Relaxed point defects in Cu2Ga2Te3S (C2)

Each is one defect in a periodic cell, named by the atoms that it adds and removes. Nearby atoms may have rearranged, and its site needn't be the most stable one. Unless it was free, the lattice is the bulk crystal's, which may come from another functional.

Fe in place of one Cu atom (Cu11FeGa12S6Te18, charge -2, atomic moments summing to 1.4 μB), loosely relaxed in r2SCAN+rVV10:
48
Lattice="-3.8806 8.7555 -5.2172 3.8806 8.7555 5.2172 5.1234 0 -10.4421" pbc="T T T"
Te 2.481 12.937 -11.697
Te 2.366 7.166 -11.608
Fe 0.456 8.787 -11.349
Te 5.068 10.089 -10.418
Cu 3.216 5.879 -9.579
Cu 3.217 11.696 -9.557
Te 1.283 10.049 -9.302
Ga 5.616 2.678 -8.526
Ga 5.673 8.514 -8.419
Ga 5.689 14.345 -8.385
S 3.836 1.265 -7.86
S 3.862 7.162 -7.815
S 3.851 13.002 -7.821
Ga 2.023 8.542 -7.272
Ga 2.016 2.599 -7.225
Ga 2.034 14.356 -7.196
Te -0.046 7.14 -6.5
Te 6.41 10.076 -6.444
Te -0.017 12.948 -6.417
Cu 4.432 5.809 -6.09
Cu -1.967 8.783 -6.073
Cu 4.471 11.712 -6.053
Te 2.547 4.249 -5.225
Te 2.589 10.139 -5.217
Te 2.536 16.062 -5.246
Cu 0.693 5.85 -4.415
Cu 7.146 8.713 -4.398
Cu 0.645 11.616 -4.327
Te 5.224 7.093 -4.021
Te -1.289 10.014 -3.934
Te 5.199 12.973 -3.944
Ga 3.172 8.489 -3.251
Ga 3.033 14.325 -3.263
Ga 3.134 2.66 -3.196
S 1.404 7.123 -2.685
S 1.272 1.35 -2.591
S 1.213 12.949 -2.585
Ga -0.534 2.721 -2.016
Ga -0.531 8.359 -2.001
Ga -0.575 14.303 -1.993
Te 3.758 10.055 -1.237
Cu 1.967 5.863 -0.902
Cu 1.812 11.656 -0.834
Te 0.012 4.409 -0.087
Te 0.038 15.931 -0.012
Cu 4.514 8.811 0.883
Te 2.626 7.134 1.238
Te 2.623 12.985 1.198

Fe in place of one Cu atom (Cu11FeGa12S6Te18, atomic moments summing to 2.8 μB), loosely relaxed in r2SCAN+rVV10:
48
Lattice="-3.8806 8.7555 -5.2172 3.8806 8.7555 5.2172 5.1234 0 -10.4421" pbc="T T T"
Te 2.522 7.11 -11.689
Te 2.497 12.979 -11.672
Fe 0.557 8.737 -11.272
Te 5.121 4.267 -10.438
Cu 3.252 5.844 -9.58
Cu 3.255 11.685 -9.601
Te 1.31 10.074 -9.192
Ga 5.671 2.652 -8.425
Ga 5.682 8.496 -8.413
Ga 5.67 14.302 -8.438
S 3.835 1.308 -7.811
S 3.851 7.158 -7.833
S 3.833 12.981 -7.833
Ga 1.994 14.311 -7.251
Ga 1.998 2.666 -7.245
Ga 2.02 8.489 -7.232
Te -0.066 7.141 -6.445
Te 6.386 10.056 -6.433
Te -0.076 12.963 -6.444
Cu 4.435 5.845 -6.077
Cu -2.003 8.767 -6.068
Cu 4.436 11.675 -6.079
Te 2.556 4.272 -5.223
Te 2.56 10.104 -5.22
Te 2.518 15.922 -5.226
Cu 0.685 5.85 -4.366
Cu 7.14 8.755 -4.356
Cu 0.685 11.677 -4.365
Te 5.19 7.137 -4.002
Te -1.252 10.052 -3.983
Te 5.185 12.978 -4.006
Ga 3.095 2.663 -3.204
Ga 3.113 8.49 -3.207
Ga 3.11 14.33 -3.199
S 1.274 1.317 -2.606
S 1.289 7.151 -2.609
S 1.276 12.996 -2.616
Ga -0.548 2.657 -2.014
Ga -0.528 8.495 -2.008
Ga -0.548 14.33 -2.019
Te 3.804 10.061 -1.237
Cu 1.876 5.846 -0.852
Cu 1.872 11.69 -0.863
Te 0.01 10.108 0.01
Te 0.006 15.932 -0.002
Cu 4.546 8.779 0.852
Te 2.628 7.138 1.225
Te 2.636 12.966 1.223

Fe in place of one Cu atom (Cu11FeGa12S6Te18, charge +2, atomic moments summing to 4.5 μB), loosely relaxed in r2SCAN+rVV10:
48
Lattice="-3.8806 8.7555 -5.2172 3.8806 8.7555 5.2172 5.1234 0 -10.4421" pbc="T T T"
Te 2.532 7.093 -11.699
Te 2.485 12.972 -11.657
Fe 0.522 8.731 -11.312
Te 5.135 10.117 -10.422
Cu 3.256 5.84 -9.57
Cu 3.252 11.67 -9.604
Te 1.301 10.05 -9.179
Ga 5.665 14.295 -8.465
Ga 5.713 2.695 -8.445
Ga 5.689 8.498 -8.407
S 3.833 1.36 -7.855
S 3.849 7.156 -7.833
S 3.837 12.964 -7.839
Ga 2.003 14.306 -7.288
Ga 1.962 2.692 -7.217
Ga 2.026 8.47 -7.2
Te -0.081 7.137 -6.426
Te 6.378 10.057 -6.425
Te -0.063 12.969 -6.437
Cu 4.431 5.847 -6.082
Cu -2.011 8.761 -6.079
Cu 4.436 11.672 -6.082
Te 2.56 4.289 -5.212
Te 2.567 10.116 -5.219
Te 2.512 15.88 -5.195
Cu 0.683 5.848 -4.356
Cu 7.148 8.754 -4.363
Cu 0.693 11.679 -4.368
Te 5.194 7.143 -4.015
Te -1.233 10.056 -4.014
Te 5.198 12.967 -4.013
Ga 3.084 2.677 -3.197
Ga 3.107 8.494 -3.202
Ga 3.123 14.292 -3.152
S 1.272 1.327 -2.6
S 1.278 7.149 -2.606
S 1.269 12.981 -2.611
Ga -0.552 2.668 -2.012
Ga -0.515 8.535 -2.018
Ga -0.56 14.331 -2.02
Te 3.793 10.045 -1.215
Cu 1.881 5.845 -0.857
Cu 1.87 11.684 -0.86
Te -0.003 4.287 -0.006
Te 0.005 15.936 -0.01
Cu 4.559 8.774 0.868
Te 2.635 7.135 1.219
Te 2.639 12.957 1.214

Mn in place of one Cu atom (Cu11Ga12MnS6Te18, charge +2, atomic moments summing to 3.7 μB), loosely relaxed in r2SCAN+rVV10:
48
Lattice="-3.8806 8.7555 -5.2172 3.8806 8.7555 5.2172 5.1234 0 -10.4421" pbc="T T T"
Te 2.591 7.055 -11.69
Te 2.495 12.981 -11.649
Mn 0.5 8.739 -11.34
Cu 3.274 11.681 -9.603
Cu 3.271 5.81 -9.545
Te 1.327 10.088 -9.126
Ga 5.737 2.725 -8.458
Ga 5.671 14.29 -8.466
Ga 5.68 8.494 -8.414
S 3.82 1.429 -7.924
S 3.851 7.147 -7.825
S 3.842 12.972 -7.834
Ga 1.985 14.285 -7.285
Ga 1.947 2.715 -7.228
Ga 2.029 8.461 -7.19
Te -0.081 7.132 -6.421
Te 6.369 10.051 -6.438
Te -0.083 12.953 -6.438
Cu 4.439 5.845 -6.073
Cu -2.01 8.762 -6.075
Cu 4.432 11.665 -6.085
Te 2.559 4.294 -5.215
Te 2.567 10.113 -5.215
Te 2.442 15.84 -5.18
Cu 0.686 5.85 -4.352
Cu 7.139 8.754 -4.375
Cu 0.695 11.678 -4.364
Te 5.203 7.138 -4.008
Te -1.232 10.051 -4.012
Te 5.183 12.975 -4.025
Ga 3.064 2.677 -3.2
Ga 3.117 8.498 -3.207
Ga 3.114 14.29 -3.143
S 1.268 1.309 -2.604
S 1.291 7.157 -2.61
S 1.266 12.975 -2.601
Ga -0.556 2.657 -2.013
Ga -0.501 8.538 -2.019
Ga -0.551 14.34 -2.015
Te 3.797 10.047 -1.219
Cu 1.886 5.851 -0.866
Cu 1.873 11.678 -0.852
Te 0.013 4.289 -0.022
Te 0.015 10.111 0.016
Te 0.007 15.945 0.002
Cu 4.531 8.776 0.868
Te 2.622 7.129 1.22
Te 2.65 12.958 1.214

Mn in place of one Cu atom (Cu11Ga12MnS6Te18, atomic moments summing to 3.7 μB), loosely relaxed in r2SCAN+rVV10:
48
Lattice="-3.8806 8.7555 -5.2172 3.8806 8.7555 5.2172 5.1234 0 -10.4421" pbc="T T T"
Te 2.529 7.087 -11.656
Te 2.493 12.986 -11.675
Mn 0.541 8.754 -11.329
Te 5.116 10.111 -10.435
Cu 3.265 5.811 -9.554
Cu 3.267 11.716 -9.6
Te 1.348 10.078 -9.179
Ga 5.698 2.687 -8.447
Ga 5.668 8.498 -8.424
Ga 5.703 14.29 -8.429
S 3.8 1.388 -7.912
S 3.85 7.153 -7.829
S 3.842 12.991 -7.823
Ga 2.003 14.312 -7.266
Ga 1.967 2.696 -7.223
Ga 2.024 8.474 -7.221
Te 6.371 10.057 -6.451
Te -0.062 7.134 -6.436
Te -0.064 12.988 -6.424
Cu 4.435 5.846 -6.077
Cu -1.997 8.763 -6.062
Cu 4.431 11.673 -6.073
Te 2.576 4.266 -5.205
Te 2.558 10.103 -5.22
Te 2.467 15.91 -5.206
Cu 0.698 5.835 -4.365
Cu 7.142 8.745 -4.395
Cu 0.689 11.682 -4.358
Te 5.198 7.135 -4.007
Te -1.244 10.058 -3.989
Te 5.177 12.975 -4.002
Ga 3.111 2.644 -3.17
Ga 3.119 8.487 -3.212
Ga 3.096 14.318 -3.187
S 1.269 1.313 -2.589
S 1.295 7.153 -2.621
S 1.265 12.986 -2.597
Ga -0.556 2.645 -2.022
Ga -0.532 8.487 -2.011
Ga -0.549 14.334 -2.012
Te 3.803 10.051 -1.23
Cu 1.875 5.852 -0.862
Cu 1.865 11.669 -0.862
Te 0.007 4.27 -0.018
Te 0.019 15.93 0.006
Cu 4.514 8.787 0.879
Te 2.608 7.131 1.227
Te 2.657 12.941 1.207

Mn in place of one Cu atom (Cu11Ga12MnS6Te18, charge -2, atomic moments summing to 3.8 μB), relaxed in r2SCAN+rVV10:
48
Lattice="-3.8806 8.7555 -5.2172 3.8806 8.7555 5.2172 5.1234 0 -10.4421" pbc="T T T"
Te 2.404 7.164 -11.651
Te 2.449 12.946 -11.689
Mn 0.435 8.855 -11.384
Te 4.905 10.199 -10.363
Cu 3.188 5.899 -9.566
Cu 3.154 11.811 -9.473
Te 1.281 10.097 -9.158
Ga 5.745 2.717 -8.567
Ga 5.61 8.629 -8.46
Ga 5.635 14.347 -8.353
S 3.807 1.444 -8.003
S 3.853 7.186 -7.815
S 3.802 13.039 -7.729
Ga 1.928 2.616 -7.259
Ga 2.03 8.487 -7.206
Ga 1.972 14.37 -7.191
Te -0.091 7.177 -6.518
Te 6.396 10.087 -6.429
Te 0.029 12.849 -6.348
Cu 4.44 5.852 -6.086
Cu -1.941 8.884 -6.039
Cu 4.446 11.691 -6.015
Te 2.583 4.191 -5.282
Te 2.586 10.082 -5.179
Te 2.411 16.086 -5.242
Cu 0.675 5.75 -4.586
Cu 7.306 8.735 -4.453
Cu 0.609 11.499 -4.237
Te 5.403 7.103 -4.062
Te 5.142 13.024 -3.946
Te -1.3 9.903 -3.804
Ga 3.296 8.395 -3.292
Ga 2.946 14.341 -3.265
Ga 3.067 2.683 -3.164
S 1.878 6.702 -2.931
S 1.227 1.38 -2.573
S 1.156 12.921 -2.556
Ga -0.57 2.754 -1.986
Ga -0.612 14.321 -2.002
Ga -0.089 8.082 -1.887
Te 3.678 10.047 -1.263
Cu 2.054 5.815 -0.846
Cu 1.717 11.651 -0.771
Te 0.016 4.43 -0.046
Te 0.129 15.903 -0.035
Cu 4.42 8.879 0.901
Te 2.557 7.18 1.247
Te 2.598 12.997 1.22

Mn in place of one Cu atom (Cu11Ga12MnS6Te18, charge -4, atomic moments summing to 3.7 μB), loosely relaxed in r2SCAN+rVV10:
48
Lattice="-3.8806 8.7555 -5.2172 3.8806 8.7555 5.2172 5.1234 0 -10.4421" pbc="T T T"
Te 2.5 12.971 -11.791
Te 2.713 7.18 -11.335
Mn 0.598 8.891 -11.248
Te 5.091 10.227 -10.395
Cu 3.273 11.928 -9.589
Cu 3.38 5.666 -9.41
Te 1.317 10.277 -9.144
Te 1.415 4.082 -8.994
Ga 5.664 8.604 -8.398
Ga 5.479 14.85 -8.358
Ga 5.234 2.13 -8.15
S 3.901 16.713 -7.999
S 3.864 7.231 -7.806
S 3.851 13.154 -7.781
Ga 2.212 14.755 -7.305
Ga 2.041 8.576 -7.244
Ga 2.691 1.827 -6.948
Te -0.032 7.193 -6.475
Te 6.375 10.208 -6.444
Te 0.054 13.189 -6.441
Cu 4.27 5.644 -6.225
Cu -1.93 8.898 -6.17
Cu 4.458 11.896 -5.992
Te 2.349 4.2 -5.334
Te 2.592 10.189 -5.238
Te 2.474 15.983 -4.939
Cu 6.991 8.443 -4.805
Cu 0.642 11.698 -4.469
Cu 0.633 5.889 -4.364
Te 4.875 7.062 -4.19
Te -1.287 10.093 -3.986
Ga 3.082 2.949 -3.186
Ga 3.047 8.59 -3.16
Ga 3.216 14.206 -3.159
S 1.32 12.901 -2.66
S 1.283 1.522 -2.625
S 1.236 7.211 -2.633
Ga -0.55 14.236 -2.246
Ga -0.537 2.889 -1.995
Ga -0.546 8.586 -2.006
Te 3.797 10.164 -1.261
Cu 1.826 5.872 -0.907
Cu 1.87 11.775 -0.766
Te 0.109 15.923 -0.458
Te 0.16 4.175 0.154
Cu 4.456 8.927 0.888
Te 2.549 7.218 1.141
Te 2.472 13.162 1.286

Mn in place of one Cu atom (Cu11Ga12MnS6Te18, charge -3, atomic moments summing to 4.5 μB), loosely relaxed in r2SCAN+rVV10:
48
Lattice="-3.8806 8.7555 -5.2172 3.8806 8.7555 5.2172 5.1234 0 -10.4421" pbc="T T T"
Te 2.517 13.021 -11.737
Te 2.738 7.126 -11.416
Mn 0.652 9.043 -11.327
Te 5.078 10.208 -10.412
Te 5.283 4.088 -10.218
Cu 3.285 11.934 -9.569
Cu 3.412 5.655 -9.437
Te 1.337 10.295 -9.095
Ga 5.671 8.589 -8.424
Ga 5.4 14.899 -8.357
Ga 5.362 2.12 -7.984
S 3.917 16.795 -8.039
S 3.87 7.208 -7.829
S 3.846 13.185 -7.769
Ga 2.482 2.083 -7.286
Ga 2.08 14.629 -7.251
Ga 2.056 8.531 -7.236
Te -0.028 7.189 -6.461
Te 6.373 10.198 -6.474
Te -0.01 13.124 -6.442
Cu 4.268 5.676 -6.196
Cu -1.91 8.914 -6.142
Cu 4.458 11.87 -6.019
Te 2.342 4.194 -5.356
Te 2.613 10.154 -5.242
Te 2.55 15.99 -4.998
Cu 6.979 8.452 -4.838
Cu 0.686 11.675 -4.471
Cu 0.624 5.873 -4.345
Te 4.902 7.059 -4.143
Te -1.253 10.106 -3.975
Te 5.28 12.876 -3.821
Ga 3.035 2.901 -3.226
Ga 3.052 8.576 -3.136
Ga 3.174 14.228 -3.149
S 1.325 12.884 -2.656
S 1.269 1.484 -2.631
S 1.256 7.182 -2.599
Ga -0.515 14.229 -2.199
Ga -0.538 2.887 -1.987
Ga -0.516 8.574 -2.029
Te 3.775 10.162 -1.231
Cu 1.793 5.841 -0.848
Cu 1.872 11.791 -0.735
Te 0.133 15.936 -0.41
Cu 4.497 8.886 0.86
Te 2.584 7.197 1.183
Te 2.43 13.197 1.32

Mn in place of one Cu atom (Cu11Ga12MnS6Te18, charge -1, atomic moments summing to 3.1 μB), loosely relaxed in r2SCAN+rVV10:
48
Lattice="-3.8806 8.7555 -5.2172 3.8806 8.7555 5.2172 5.1234 0 -10.4421" pbc="T T T"
Te 2.489 12.972 -11.678
Te 2.499 7.101 -11.641
Mn 0.544 8.806 -11.351
Te 5.12 10.09 -10.429
Cu 3.28 11.714 -9.596
Cu 3.251 5.83 -9.545
Te 1.339 10.093 -9.226
Ga 5.681 2.668 -8.451
Ga 5.679 8.481 -8.425
Ga 5.709 14.289 -8.415
S 3.787 1.367 -7.923
S 3.865 7.149 -7.818
S 3.857 12.982 -7.823
Ga 1.973 2.697 -7.238
Ga 2.036 8.517 -7.231
Ga 2.02 14.32 -7.219
Te -0.055 7.133 -6.482
Te 6.378 10.048 -6.454
Te -0.062 12.971 -6.421
Cu 4.438 5.835 -6.07
Cu -1.989 8.752 -6.066
Cu 4.444 11.674 -6.062
Te 2.571 4.266 -5.211
Te 2.557 10.13 -5.189
Te 2.517 16.009 -5.247
Cu 0.7 5.852 -4.395
Cu 7.131 8.718 -4.399
Cu 0.656 11.666 -4.338
Te 5.193 7.112 -3.994
Te -1.261 10.03 -3.973
Te 5.169 12.99 -3.991
Ga 3.114 2.645 -3.179
Ga 3.134 8.495 -3.209
Ga 3.031 14.332 -3.239
S 1.268 1.314 -2.581
S 1.319 7.142 -2.635
S 1.227 12.955 -2.574
Ga -0.552 2.655 -2.016
Ga -0.527 8.447 -2.002
Ga -0.557 14.318 -2
Te 3.806 10.062 -1.219
Cu 1.883 5.848 -0.864
Cu 1.859 11.659 -0.843
Te -0.001 4.284 -0.012
Te 0.023 15.919 0.008
Cu 4.519 8.791 0.883
Te 2.63 7.121 1.231
Te 2.667 12.95 1.207

Mn in place of one Cu atom (Cu11Ga12MnS6Te18, charge +1, atomic moments summing to 4.5 μB), loosely relaxed in r2SCAN+rVV10:
48
Lattice="-3.8806 8.7555 -5.2172 3.8806 8.7555 5.2172 5.1234 0 -10.4421" pbc="T T T"
Te 2.597 7.043 -11.682
Te 2.506 12.978 -11.646
Mn 0.511 8.731 -11.32
Te 5.145 10.101 -10.411
Cu 3.275 11.679 -9.592
Cu 3.275 5.802 -9.534
Te 1.326 10.085 -9.11
Ga 5.671 14.275 -8.46
Ga 5.739 2.709 -8.444
Ga 5.69 8.484 -8.401
S 3.826 1.419 -7.909
S 3.862 7.145 -7.816
S 3.847 12.965 -7.821
Ga 1.993 14.273 -7.282
Ga 1.959 2.702 -7.219
Ga 2.04 8.444 -7.178
Te -0.066 7.128 -6.413
Te 6.386 10.048 -6.432
Te -0.071 12.952 -6.433
Cu 4.447 5.839 -6.064
Cu -2 8.756 -6.061
Cu 4.439 11.657 -6.07
Te 2.564 4.281 -5.206
Te 2.57 10.095 -5.203
Te 2.451 15.826 -5.171
Cu 7.14 8.745 -4.365
Cu 0.696 11.671 -4.356
Cu 0.688 5.843 -4.339
Te 5.196 7.135 -3.991
Te -1.235 10.046 -3.991
Te 5.184 12.97 -4.006
Ga 3.068 2.671 -3.189
Ga 3.117 8.486 -3.188
Ga 3.122 14.275 -3.125
S 1.28 1.305 -2.593
S 1.291 7.153 -2.595
S 1.272 12.97 -2.591
Ga -0.546 2.641 -2.002
Ga -0.496 8.528 -2.003
Ga -0.542 14.325 -2.002
Te 3.813 10.047 -1.211
Cu 1.892 5.844 -0.851
Cu 1.882 11.674 -0.84
Te 0.018 4.273 -0.009
Te 0.013 15.933 0.012
Cu 4.533 8.77 0.879
Te 2.625 7.119 1.24
Te 2.648 12.954 1.235

Cr in place of one Cu atom (CrCu11Ga12S6Te18, charge +3, atomic moments summing to 3.3 μB), relaxed in r2SCAN+rVV10:
48
Lattice="-3.8806 8.7555 -5.2172 3.8806 8.7555 5.2172 5.1234 0 -10.4421" pbc="T T T"
Te 2.534 7.065 -11.655
Te 2.499 12.995 -11.629
Cr 0.419 8.732 -11.477
Te 5.144 10.106 -10.407
Cu 3.242 11.633 -9.611
Cu 3.276 5.82 -9.538
Te 1.272 10.017 -9.251
Ga 5.786 2.799 -8.48
Ga 5.703 8.491 -8.393
Ga 5.661 14.272 -8.448
S 3.852 1.544 -7.931
S 3.857 7.149 -7.818
S 3.826 12.929 -7.841
Ga 1.989 14.274 -7.278
Ga 1.934 2.757 -7.227
Ga 2.001 8.453 -7.239
Te -0.089 7.118 -6.406
Te 6.387 10.03 -6.383
Te -0.078 12.922 -6.448
Cu 4.44 5.855 -6.062
Cu -2.004 8.761 -6.067
Cu 4.438 11.651 -6.081
Te 2.548 10.115 -5.256
Te 2.548 4.319 -5.209
Te 2.478 15.841 -5.168
Cu 0.7 11.677 -4.359
Cu 0.674 5.847 -4.331
Cu 7.174 8.76 -4.264
Te 5.217 7.143 -3.996
Te -1.225 10.054 -4.008
Te 5.182 12.987 -4.038
Ga 3.051 2.663 -3.231
Ga 3.109 8.515 -3.226
Ga 3.108 14.28 -3.129
S 1.265 1.296 -2.601
S 1.287 7.17 -2.61
S 1.268 12.96 -2.588
Ga -0.551 2.654 -1.993
Ga -0.528 8.533 -2
Ga -0.537 14.345 -1.993
Te 3.808 10.045 -1.223
Cu 1.914 5.857 -0.889
Cu 1.877 11.666 -0.838
Te 0.029 4.335 -0.045
Te 0.021 15.95 0.029
Cu 4.556 8.762 0.857
Te 2.651 7.11 1.213
Te 2.649 12.943 1.227

Cr in place of one Cu atom (CrCu11Ga12S6Te18, charge +1, atomic moments summing to 3.2 μB), loosely relaxed in r2SCAN+rVV10:
48
Lattice="-3.8806 8.7555 -5.2172 3.8806 8.7555 5.2172 5.1234 0 -10.4421" pbc="T T T"
Te 2.505 7.076 -11.706
Te 2.506 13.002 -11.655
Cr 0.338 8.737 -11.429
Te 5.124 10.093 -10.426
Cu 3.252 5.849 -9.569
Cu 3.235 11.647 -9.613
Te 1.26 10.045 -9.196
Ga 5.774 2.793 -8.494
Ga 5.672 14.263 -8.461
Ga 5.686 8.49 -8.408
S 3.872 1.516 -7.96
S 3.851 7.158 -7.828
S 3.838 12.938 -7.846
Ga 2.011 14.268 -7.264
Ga 1.989 2.735 -7.226
Ga 2.012 8.469 -7.225
Te -0.069 7.131 -6.407
Te 6.395 10.045 -6.426
Te -0.07 12.962 -6.432
Cu 4.447 5.866 -6.066
Cu -2.007 8.76 -6.073
Cu 4.449 11.662 -6.077
Te 2.566 4.307 -5.201
Te 2.566 10.104 -5.233
Te 2.472 15.791 -5.122
Cu 0.698 11.668 -4.362
Cu 0.68 5.846 -4.333
Cu 7.154 8.766 -4.32
Te 5.209 7.139 -3.974
Te -1.242 10.058 -4.006
Te 5.184 12.985 -4.013
Ga 3.079 2.682 -3.193
Ga 3.113 8.496 -3.212
Ga 3.116 14.243 -3.087
S 1.283 1.312 -2.605
S 1.277 7.18 -2.606
S 1.26 12.948 -2.579
Ga -0.544 2.645 -2.01
Ga -0.551 8.514 -2.013
Ga -0.534 14.339 -2.002
Te 3.844 10.048 -1.235
Cu 1.905 5.871 -0.878
Cu 1.885 11.642 -0.841
Te 0.011 4.333 -0.055
Te 0.012 15.941 0.017
Cu 4.562 8.766 0.859
Te 2.637 7.13 1.228
Te 2.643 12.941 1.219

Cr in place of one Cu atom (CrCu11Ga12S6Te18, charge -1, atomic moments summing to 3.2 μB), loosely relaxed in r2SCAN+rVV10:
48
Lattice="-3.8806 8.7555 -5.2172 3.8806 8.7555 5.2172 5.1234 0 -10.4421" pbc="T T T"
Te 2.6 7.058 -11.664
Te 2.46 12.94 -11.653
Cr 0.582 8.831 -11.414
Te 5.123 10.1 -10.437
Cu 3.27 11.699 -9.565
Cu 3.265 5.808 -9.525
Te 1.348 10.074 -9.129
Ga 5.689 2.69 -8.469
Ga 5.66 8.47 -8.44
Ga 5.69 14.303 -8.431
S 3.786 1.436 -7.998
S 3.851 7.135 -7.803
S 3.861 12.995 -7.813
Ga 1.978 2.717 -7.246
Ga 2.038 8.481 -7.165
Ga 2.018 14.33 -7.217
Te -0.062 7.107 -6.485
Te 6.369 10.04 -6.475
Te -0.054 12.952 -6.443
Cu 4.431 5.821 -6.068
Cu -1.984 8.734 -6.083
Cu 4.465 11.688 -6.06
Te 2.518 16.007 -5.262
Te 2.551 4.274 -5.202
Te 2.575 10.151 -5.175
Cu 0.677 5.857 -4.374
Cu 7.117 8.722 -4.403
Cu 0.644 11.66 -4.336
Te 5.183 7.116 -3.998
Te -1.271 10.021 -3.992
Te 5.162 13.009 -3.989
Ga 2.993 14.32 -3.254
Ga 3.099 2.638 -3.202
Ga 3.138 8.516 -3.202
S 1.271 1.3 -2.59
S 1.324 7.161 -2.632
S 1.192 12.935 -2.558
Ga -0.544 2.647 -1.994
Ga -0.501 8.487 -2.021
Ga -0.587 14.298 -1.981
Te 3.815 10.069 -1.214
Cu 1.917 5.854 -0.884
Cu 1.869 11.66 -0.835
Te 0.033 4.304 -0.022
Te 0.006 15.931 0.007
Cu 4.517 8.78 0.883
Te 2.629 7.113 1.242
Te 2.647 12.956 1.229

Cr in place of one Cu atom (CrCu11Ga12S6Te18, charge -3, atomic moments summing to 3.3 μB), loosely relaxed in r2SCAN+rVV10:
48
Lattice="-3.8806 8.7555 -5.2172 3.8806 8.7555 5.2172 5.1234 0 -10.4421" pbc="T T T"
Te 2.47 13.003 -11.769
Te 2.2 7.159 -11.663
Cr 0.214 8.95 -11.476
Te 4.935 10.234 -10.474
Cu 3.085 5.792 -9.624
Cu 3.144 11.817 -9.585
Te 1.26 10.122 -9.193
Ga 5.931 2.622 -8.639
Ga 5.595 8.64 -8.538
Ga 5.611 14.379 -8.405
S 3.996 1.48 -8.244
S 3.811 7.194 -7.918
S 3.798 13.029 -7.818
Ga 2.02 8.519 -7.25
Ga 1.989 14.369 -7.243
Te -0.086 7.187 -6.532
Te 6.375 10.104 -6.509
Ga 2.265 1.857 -6.404
Te -0.015 12.947 -6.383
Cu 4.431 5.9 -6.147
Cu -1.898 8.961 -6.053
Cu 4.51 11.816 -6.03
Te 2.535 4.286 -5.289
Te 2.66 10.138 -5.287
Te 2.355 15.936 -5.161
Cu 0.669 5.852 -4.493
Cu 7.252 8.711 -4.548
Cu 0.694 11.558 -4.345
Te 5.288 7.158 -4.051
Te -1.103 9.866 -3.821
Te 5.184 12.812 -3.781
Ga 3.183 8.502 -3.274
Ga 3.183 14.279 -3.276
Ga 3.102 2.803 -3.21
S 1.484 7.102 -2.826
S 1.257 13.019 -2.677
S 1.285 1.405 -2.638
Ga -0.551 2.709 -2.039
Ga -0.543 14.343 -2.031
Te 3.559 10.1 -1.25
Cu 1.968 5.88 -0.932
Ga -0.139 7.495 -0.892
Cu 1.673 11.803 -0.82
Te 0.031 4.332 -0.067
Te 0.132 15.94 -0.075
Cu 4.404 8.88 0.87
Te 2.567 7.172 1.247
Te 2.589 13.04 1.221

Cr in place of one Cu atom (CrCu11Ga12S6Te18, charge -2, atomic moments summing to 2.6 μB), loosely relaxed in r2SCAN+rVV10:
48
Lattice="-3.8806 8.7555 -5.2172 3.8806 8.7555 5.2172 5.1234 0 -10.4421" pbc="T T T"
Te 2.484 12.959 -11.715
Te 2.252 7.137 -11.552
Cr 0.325 8.938 -11.424
Te 4.987 10.109 -10.454
Cu 3.219 11.747 -9.57
Cu 3.087 5.772 -9.529
Te 1.305 10.095 -9.152
Ga 5.806 2.718 -8.601
Ga 5.597 8.54 -8.459
Ga 5.653 14.38 -8.385
S 3.999 1.419 -8.228
S 3.817 7.148 -7.842
S 3.838 13.023 -7.817
Ga 2.022 8.494 -7.197
Ga 2.043 14.38 -7.217
Te -0.076 7.14 -6.493
Te 6.35 10.109 -6.506
Te -0.013 13.012 -6.374
Ga 2.342 1.815 -6.338
Cu 4.431 5.834 -6.079
Cu -1.964 8.827 -6.118
Cu 4.497 11.828 -5.994
Te 2.537 4.256 -5.243
Te 2.671 10.1 -5.227
Te 2.418 15.956 -5.14
Cu 7.222 8.712 -4.578
Cu 0.688 5.834 -4.432
Cu 0.775 11.639 -4.364
Te 5.298 7.142 -4.03
Te -1.161 10.035 -4.012
Te 5.211 12.774 -3.744
Ga 3.205 14.257 -3.267
Ga 3.132 2.775 -3.162
Ga 3.198 8.466 -3.216
S 1.42 7.11 -2.73
S 1.279 1.395 -2.628
S 1.279 13.004 -2.63
Ga -0.552 14.311 -2.051
Ga -0.56 2.705 -2.04
Ga -0.584 8.309 -2.005
Te 3.631 10.089 -1.23
Cu 1.905 5.875 -0.904
Cu 1.713 11.722 -0.824
Te -0.026 4.392 -0.085
Te 0.095 15.907 -0.076
Cu 4.41 8.847 0.882
Te 2.55 7.151 1.236
Te 2.596 13.013 1.202

Cr in place of one Cu atom (CrCu11Ga12S6Te18, charge +2, atomic moments summing to 2.5 μB), loosely relaxed in r2SCAN+rVV10:
48
Lattice="-3.8806 8.7555 -5.2172 3.8806 8.7555 5.2172 5.1234 0 -10.4421" pbc="T T T"
Te 2.539 7.057 -11.661
Te 2.507 13.008 -11.643
Cr 0.421 8.723 -11.473
Te 5.143 10.109 -10.406
Te 5.142 15.949 -10.411
Cu 3.237 11.639 -9.618
Cu 3.277 5.815 -9.543
Te 1.273 10.013 -9.252
Ga 5.776 2.788 -8.475
Ga 5.711 8.491 -8.396
Ga 5.648 14.266 -8.446
S 3.841 1.539 -7.916
S 3.87 7.153 -7.827
S 3.821 12.925 -7.838
Ga 1.986 14.269 -7.284
Ga 1.927 2.754 -7.218
Ga 2.021 8.45 -7.24
Te -0.074 12.923 -6.456
Te -0.074 7.131 -6.42
Te 6.404 10.031 -6.395
Cu 4.443 5.862 -6.062
Cu -2.003 8.764 -6.072
Cu 4.446 11.648 -6.078
Te 2.551 10.108 -5.253
Te 2.543 4.326 -5.212
Te 2.473 15.833 -5.17
Cu 0.694 11.67 -4.361
Cu 0.667 5.861 -4.331
Cu 7.166 8.76 -4.261
Te 5.196 7.15 -3.984
Te -1.242 10.052 -3.997
Te 5.181 12.984 -4.027
Ga 3.061 2.669 -3.245
Ga 3.093 8.51 -3.221
Ga 3.111 14.275 -3.127
S 1.28 1.302 -2.612
S 1.273 7.175 -2.599
S 1.268 12.962 -2.592
Ga -0.541 2.644 -1.998
Ga -0.536 8.537 -1.994
Ga -0.525 14.343 -1.994
Te 3.808 10.049 -1.226
Cu 1.918 5.855 -0.888
Cu 1.882 11.678 -0.832
Te 0.03 4.325 -0.044
Cu 4.553 8.763 0.856
Te 2.652 7.107 1.217
Te 2.642 12.955 1.241
